Relaxed point defects in Hf (P63/mmc)

Each is one defect in a periodic cell, named by the atoms that it adds and removes. Nearby atoms may have rearranged, and its site needn't be the most stable one. Unless it was free, the lattice is the bulk crystal's, which may come from another functional.

One Hf vacancy (Hf47), relaxed in r2SCAN:
47
Lattice="0 0 10.0946 9.5946 5.5394 0 -9.5946 5.5394 0" pbc="T T T"
Hf -3.192 1.884 1.262
Hf 3.192 1.884 1.262
Hf -4.801 4.619 1.262
Hf -1.629 4.592 1.262
Hf 1.629 4.592 1.262
Hf 4.801 4.619 1.262
Hf -3.198 7.386 1.262
Hf 0 7.381 1.262
Hf 3.198 7.386 1.262
Hf -1.564 10.142 1.262
Hf 1.564 10.142 1.262
Hf -1.585 0.931 3.766
Hf 1.585 0.931 3.766
Hf -3.196 3.691 3.796
Hf 0 3.677 3.766
Hf 3.196 3.691 3.796
Hf -1.601 6.443 3.784
Hf 1.601 6.443 3.784
Hf -4.813 6.474 3.784
Hf 4.813 6.474 3.784
Hf -3.18 9.24 3.784
Hf 0 9.235 3.796
Hf 3.18 9.24 3.784
Hf -3.178 1.834 6.309
Hf 0 1.846 6.309
Hf 3.178 1.834 6.309
Hf -7.995 4.64 6.309
Hf -4.791 4.613 6.309
Hf -1.578 4.605 6.309
Hf 1.578 4.605 6.309
Hf 4.791 4.613 6.309
Hf 7.995 4.64 6.309
Hf -3.198 7.386 6.309
Hf 0 7.393 6.309
Hf 3.198 7.386 6.309
Hf -3.196 3.691 8.822
Hf 3.196 3.691 8.822
Hf -1.601 6.443 8.834
Hf 1.601 6.443 8.834
Hf -4.813 6.474 8.834
Hf 4.813 6.474 8.834
Hf -3.18 9.24 8.834
Hf 0 9.235 8.822
Hf 3.18 9.24 8.834
Hf -1.585 0.931 8.852
Hf 1.585 0.931 8.852
Hf 0 3.677 8.852
